Relaxed structures: I-42d ZnSnSb2(100) on P21/c TaON(11-1)

1 cell of ZnSnSb2(100) on 2 of TaON(11-1), with [010] along [101]; the film is strained by +4.5% and +0.1% in the plane and −2.3% along its normal. The learned potential PET-MAD placed the film on the substrate, for up to three pairs of terminations. DFT then relaxed up to 6 Å on each side of the interface, with the rest of the substrate held and the rest of the film rigid, and the same atoms of each slab alone.

The interface (48 N, 48 O, 28 Sb, 14 Sn, 48 Ta and 14 Zn atoms), relaxed in r2SCAN+rVV10:
200
Lattice="6.5438 0 0 -0.3362 12.6887 0 0 0 53.76" pbc="T T F"
O 4.089 2.143 6.658
O 0.649 8.487 6.658
N 1.186 1.317 6.956
N 5.754 4.385 7
N 4.29 7.661 6.956
N 2.314 10.729 7
O 5.665 0.135 7.414
Ta 5.869 2.36 7.425
O 2.225 6.479 7.414
Ta 2.429 8.705 7.425
O 2.901 4.214 7.707
Ta 4.271 5.789 7.668
O 6.005 10.558 7.707
Ta 0.831 12.133 7.668
Ta 2.66 2.187 8.003
Ta 0.931 5.063 7.972
Ta 5.764 8.532 8.003
Ta 4.035 11.407 7.972
N 3.007 0.143 8.438
N 6.111 6.487 8.438
N 0.81 3.153 8.675
N 3.914 9.498 8.675
O 4.774 2.341 9.024
O 1.334 8.686 9.024
O 3.967 6.031 9.599
O 0.528 12.375 9.599
N 1.282 5.365 9.989
N 4.386 11.709 9.989
N 2.562 2.02 10.173
N 5.666 8.365 10.173
Ta 5.969 6.264 10.478
Ta 2.529 12.609 10.478
Ta 1.175 3.397 10.719
O 5.7 4.272 10.689
Ta 4.279 9.741 10.719
O 2.26 10.617 10.689
Ta 4.399 2.723 10.946
Ta 0.959 9.067 10.946
O 6.407 1.862 11.031
O 2.967 8.206 11.031
Ta 2.67 6.247 11.218
Ta 5.774 12.591 11.218
N 3.019 4.136 11.474
N 6.123 10.48 11.474
N 4.255 0.787 11.702
N 0.815 7.132 11.702
O 1.554 0.071 12.033
O 4.658 6.415 12.033
O 0.877 3.72 12.705
O 3.981 10.065 12.705
N 4.733 3.007 13.04
N 1.293 9.351 13.04
N 2.523 6.002 13.27
N 5.626 12.346 13.27
Ta 2.867 3.895 13.527
Ta 5.971 10.239 13.527
Ta 4.587 1.079 13.801
O 2.597 1.918 13.758
Ta 1.147 7.424 13.801
O 5.701 8.262 13.758
Ta 1.284 0.358 14.003
O 6.378 5.863 14.046
Ta 4.388 6.702 14.003
O 2.938 12.207 14.046
Ta 6.108 3.886 14.276
Ta 2.668 10.23 14.276
N 6.453 1.779 14.533
N 3.013 8.124 14.533
N 4.243 4.774 14.764
N 0.803 11.119 14.764
O 1.554 4.061 15.098
O 4.658 10.405 15.098
O 4.317 1.366 15.77
O 0.877 7.71 15.77
N 1.629 0.652 16.105
N 4.733 6.997 16.105
N 5.963 3.648 16.335
N 2.523 9.992 16.335
Ta 6.307 1.541 16.592
Ta 2.867 7.885 16.592
O 2.597 5.908 16.823
O 5.701 12.252 16.823
Ta 4.587 5.069 16.866
Ta 1.147 11.414 16.866
O 3.274 3.509 17.11
Ta 1.284 4.348 17.067
O -0.166 9.853 17.11
Ta 4.388 10.692 17.067
Ta 3.004 1.532 17.341
Ta 6.108 7.876 17.341
N -0.091 5.769 17.598
N 3.013 12.114 17.598
N 1.139 2.42 17.829
N 4.243 8.765 17.829
O 4.994 1.707 18.163
O 1.554 8.051 18.163
O 4.317 5.356 18.835
O 0.877 11.701 18.835
N 1.65 4.651 19.174
N 4.715 10.996 19.154
N 2.856 1.305 19.402
N 5.963 7.621 19.41
Ta 2.857 11.869 19.634
Ta 6.324 5.536 19.653
O 6.025 3.56 19.846
Ta 1.478 2.718 19.904
Ta 4.575 9.047 19.92
O 2.574 9.915 19.857
Ta 4.704 2.034 20.149
O 0.16 1.159 20.169
O 3.285 7.492 20.179
Ta 1.271 8.355 20.15
Ta 3.05 5.507 20.438
Ta 6.095 11.856 20.369
N -0.135 9.76 20.65
N 3.313 3.422 20.736
N 4.567 0.062 20.875
N 1.185 6.39 20.91
O 5.046 5.682 21.239
O 1.543 12.082 21.253
O 1.147 3.028 21.869
O 4.244 9.359 21.871
N 5.065 2.246 22.193
N 1.591 8.665 22.174
N 5.926 11.62 22.4
N 2.966 5.361 22.578
Ta 6.213 9.55 22.776
Ta 4.887 0.334 22.86
Ta 3.192 3.209 22.861
Ta 1.465 6.733 22.936
O 2.935 1.197 23.084
O 6.066 7.483 23.169
Ta 1.202 12.334 23.17
Ta 4.895 5.761 23.28
O 0.28 5.188 23.408
O 3.234 11.629 23.417
Ta 0.032 2.962 23.46
Ta 2.95 9.535 23.483
N 0.088 0.991 23.883
N 1.088 10.493 23.93
N 4.782 3.932 23.972
N 2.7 7.686 24.228
O 4.87 9.603 24.187
O 1.827 3.227 24.252
Sb 3.85 6.789 25.731
Sb 1.914 10.188 26.193
Sn 5.434 9.129 26.634
Sn 3.106 0.02 27.04
Zn 2.217 5.807 27.462
Zn 5.067 1.868 27.571
Sb 0.69 0.735 28.473
Sb 3.809 3.98 28.464
Sb 0.441 7.322 28.509
Sb 3.677 10.413 28.705
Sn 5.453 5.622 30.141
Zn 2.067 8.774 30.082
Zn 5.332 11.962 30.115
Sn 2.191 2.412 30.182
Sb 0.404 10.367 31.465
Sb 4.088 0.845 31.638
Sb 3.604 7.204 31.639
Sb 0.571 4.027 31.811
Zn 5.518 2.438 33.187
Zn 2.173 5.611 33.188
Sn 5.36 8.782 33.2
Sn 1.993 11.956 33.197
Sb 3.844 4.022 34.535
Sb 0.5 0.86 34.709
Sb 0.648 7.189 34.708
Sb 3.675 10.372 34.881
Sn 2.256 2.438 36.271
Sn 5.433 5.611 36.267
Zn 2.079 8.783 36.257
Zn 5.277 11.955 36.258
Sb 0.404 10.367 37.605
Sb 4.088 0.845 37.779
Sb 3.604 7.204 37.779
Sb 0.571 4.027 37.952
Zn 5.518 2.438 39.328
Zn 2.173 5.611 39.328
Sn 5.36 8.782 39.341
Sn 1.993 11.956 39.337
Sb 3.844 4.022 40.675
Sb 0.5 0.86 40.85
Sb 0.648 7.189 40.849
Sb 3.675 10.372 41.022
Sn 2.319 2.394 42.432
Sn 5.46 5.588 42.383
Zn 2.079 8.779 42.43
Zn 5.305 11.909 42.368
Sb 0.397 10.416 43.703
Sb 3.752 7.228 43.899
Sb 3.888 0.522 43.964
Sb 0.723 4.146 44.14
Zn 5.62 2.25 44.623
Zn 1.795 6.352 45.351
Sn 5.3 8.985 45.53
Sn 1.468 12.092 45.762
Sb 3.007 9.986 47.111
Sb 0.936 7.943 47.199

The strained slab of I-42d ZnSnSb2(100) alone (28 Sb, 14 Sn and 14 Zn atoms), relaxed in r2SCAN+rVV10:
56
Lattice="6.5438 0 0 -0.3362 12.6887 0 0 0 35.84" pbc="T T F"
Sb 3.372 7.991 7.052
Sb 1.353 10.1 7.075
Sn 5.546 9.053 8.665
Sn 2.57 12.185 8.78
Zn 2.622 6.256 8.875
Zn 4.767 1.543 9.126
Sb 3.821 4.012 9.864
Sb 0.612 0.727 10.076
Sb 0.552 7.187 10.176
Sb 3.838 10.381 10.551
Sn 2.223 2.451 11.683
Sn 5.425 5.536 11.72
Zn 2.092 8.748 11.7
Zn 5.409 12.009 11.801
Sb 0.453 10.375 13.065
Sb 4.136 0.853 13.238
Sb 3.652 7.212 13.239
Sb 0.62 4.035 13.411
Zn 5.567 2.446 14.787
Zn 2.222 5.619 14.788
Sn 5.408 8.79 14.801
Sn 2.041 11.964 14.797
Sb 3.893 4.031 16.135
Sb 0.548 0.868 16.309
Sb 0.697 7.197 16.308
Sb 3.724 10.38 16.482
Sn 2.305 2.446 17.871
Sn 5.481 5.62 17.867
Zn 2.127 8.791 17.858
Zn 5.325 11.964 17.858
Sb 0.453 10.375 19.205
Sb 4.136 0.853 19.379
Sb 3.652 7.212 19.38
Sb 0.62 4.035 19.552
Zn 5.567 2.446 20.928
Zn 2.222 5.619 20.928
Sn 5.408 8.79 20.941
Sn 2.041 11.964 20.938
Sb 3.893 4.031 22.275
Sb 0.548 0.868 22.45
Sb 0.697 7.197 22.449
Sb 3.724 10.38 22.622
Sn 2.368 2.402 24.032
Sn 5.509 5.596 23.983
Zn 2.127 8.787 24.03
Zn 5.354 11.917 23.968
Sb 0.446 10.425 25.303
Sb 3.801 7.236 25.499
Sb 3.937 0.53 25.564
Sb 0.771 4.154 25.74
Zn 5.668 2.258 26.223
Zn 1.844 6.36 26.951
Sn 5.349 8.993 27.13
Sn 1.517 12.101 27.362
Sb 3.055 9.994 28.711
Sb 0.985 7.951 28.799
